Relaxed surfaces of CuAlSeS (Cc)

Miller indices refer to the conventional cell with roughly a = 7.7 Å, b = 7.7 Å, c = 6.6 Å, beta = 125.5°. A slab's termination, or an adsorbate's site, needn't be the most stable one. Unless it was free, the lattice is the bulk crystal's, which may come from another functional.

A (11-1) slab (6 Al, 6 Cu, 6 S and 6 Se atoms), relaxed in r2SCAN with the first 10 atoms held:
24
Lattice="5.4427 0 0 2.6894 6.0103 0 0 0 28.1371" pbc="T T F"
Se 2.052 3.944 11.332
Cu 5.975 2.139 11.938
Se 2.063 0.333 12.544
Cu 3.402 4.461 13.302
S 4.775 2.703 13.808
Al 3.483 0.919 14.374
S 7.425 5.124 14.975
Al 6.121 3.346 15.53
Se 2.051 1.509 16.199
Cu 3.221 5.714 16.805
Se 2.389 2.677 7.368
Cu 6.183 4.035 8.047
Cu 0.979 1.367 8.727
S 4.662 5.228 8.985
Al 3.383 3.336 9.404
S 4.696 1.574 10.119
Al 6.115 5.768 10.67
Se 4.755 3.895 17.418
Cu 3.311 2.065 18.241
S 4.706 0.279 18.613
Al 6.148 4.459 19.312
Al 1.107 0.738 19.787
S 2.004 2.739 19.969
Se 4.764 5.124 21.08

A (010) slab (6 Al, 6 Cu, 6 S and 6 Se atoms), relaxed in r2SCAN:
24
Lattice="6.5845 0 0 2.1385 6.2839 0 0 0 23.9941" pbc="T T F"
Se 4.322 5.47 6.753
S 6.53 2.415 7.292
Cu 0.358 0.243 7.726
Al 4.65 3.492 7.87
Cu 5.112 6.03 8.938
S 3.213 2.21 9.029
Al 1.111 3.053 9.088
Se 7.542 5.449 9.178
Cu 4.305 3.185 10.783
S 4.248 5.49 11.027
Se 6.572 2.341 11.105
Al 8.677 6.226 11.124
Se 3.28 2.341 12.889
Al 5.384 6.226 12.87
S 7.54 5.49 12.967
Cu 7.598 3.185 13.211
Se 4.249 5.449 14.816
Al 4.403 3.053 14.906
S 6.505 2.21 14.965
Cu 8.404 6.03 15.056
Al 1.358 3.492 16.124
Cu 3.65 0.243 16.268
S 3.237 2.415 16.702
Se 7.615 5.47 17.241

A (11-1) slab (6 Al, 6 Cu, 6 S and 6 Se atoms), relaxed in r2SCAN with the first 10 atoms held:
24
Lattice="5.4427 0 0 2.6894 6.0103 0 0 0 28.2371" pbc="T T F"
Cu 3.402 2.026 11.432
S 4.774 0.268 11.938
Al 6.171 4.494 12.503
S 1.981 2.689 13.105
Al 0.677 0.911 13.66
Se 4.74 5.084 14.329
Cu 3.22 3.279 14.935
Se 4.751 1.473 15.542
Cu 6.09 5.601 16.3
S 2.02 3.843 16.805
S 4.801 2.663 7.116
S 7.469 5.061 8.099
Al 3.906 1.06 8.255
Al 6.102 3.396 8.742
Se 1.981 1.499 9.521
Cu 3.126 5.681 9.994
Se 4.752 3.925 10.675
Al 6.16 2.083 17.369
S 1.923 0.22 17.928
Al 3.255 4.511 18.638
Se 4.606 2.553 19.148
Cu 3.601 0.282 19.363
Cu 6.191 3.802 20.15
Se 2.391 5.183 20.738

A (110) slab (6 Al, 6 Cu, 6 S and 6 Se atoms), relaxed in r2SCAN with the first 8 atoms held:
24
Lattice="5.4427 0 0 2.6887 6.0395 0 0 0 27.9224" pbc="T T F"
Cu 3.402 2.778 11.914
S 7.424 4.519 12.37
Cu 0.531 0.303 12.978
S 4.774 2.145 13.63
Al 6.12 3.914 14.132
Se 4.751 5.763 14.793
Al 3.482 1.545 15.403
Se 2.051 3.366 16.008
S 1.726 2.061 7.297
Cu 3.31 0.778 7.898
Cu 2.956 3.499 8.456
S 7.548 5.638 8.813
Al 0.767 1.445 9.201
Se 4.784 3.268 9.944
Al 6.168 5.122 10.57
Se 2.042 0.89 11.174
Cu 3.382 5.267 16.8
S 4.727 0.992 17.223
Cu 6.074 2.734 17.904
S 4.874 4.637 18.389
Al 3.441 0.443 19.048
Al 3.045 4.244 19.58
Se 2.01 2.174 19.816
Se 7.496 5.868 20.846

A (20-1) slab (6 Al, 6 Cu, 6 S and 6 Se atoms), relaxed in r2SCAN with the first 8 atoms held:
24
Lattice="6.6109 0 0 -2.1305 6.2582 0 0 0 23.9223" pbc="T T F"
Al 1.652 2.308 10.919
S -0.511 1.597 10.996
Se 1.71 4.696 10.963
Cu 3.989 5.57 11.079
Al 5.026 2.376 12.843
Se 2.784 1.552 12.887
S 5.002 4.653 12.92
Cu 0.561 5.371 13.004
Se -0.552 1.681 6.735
S 1.688 4.8 7.189
Cu 1.383 2.589 7.705
Al 3.56 5.907 7.71
Cu 5.109 2.044 8.911
Al 0.58 5.517 8.997
S 2.789 1.537 9.102
Se 4.996 4.605 9.053
Se -0.446 1.525 14.755
S 1.745 4.605 14.849
Al 3.886 5.382 14.794
Cu 1.922 2.209 15.116
Al 0.369 5.867 16.104
Cu 4.565 2.466 16.209
Se -1.607 4.75 16.787
S 2.796 1.515 17.076
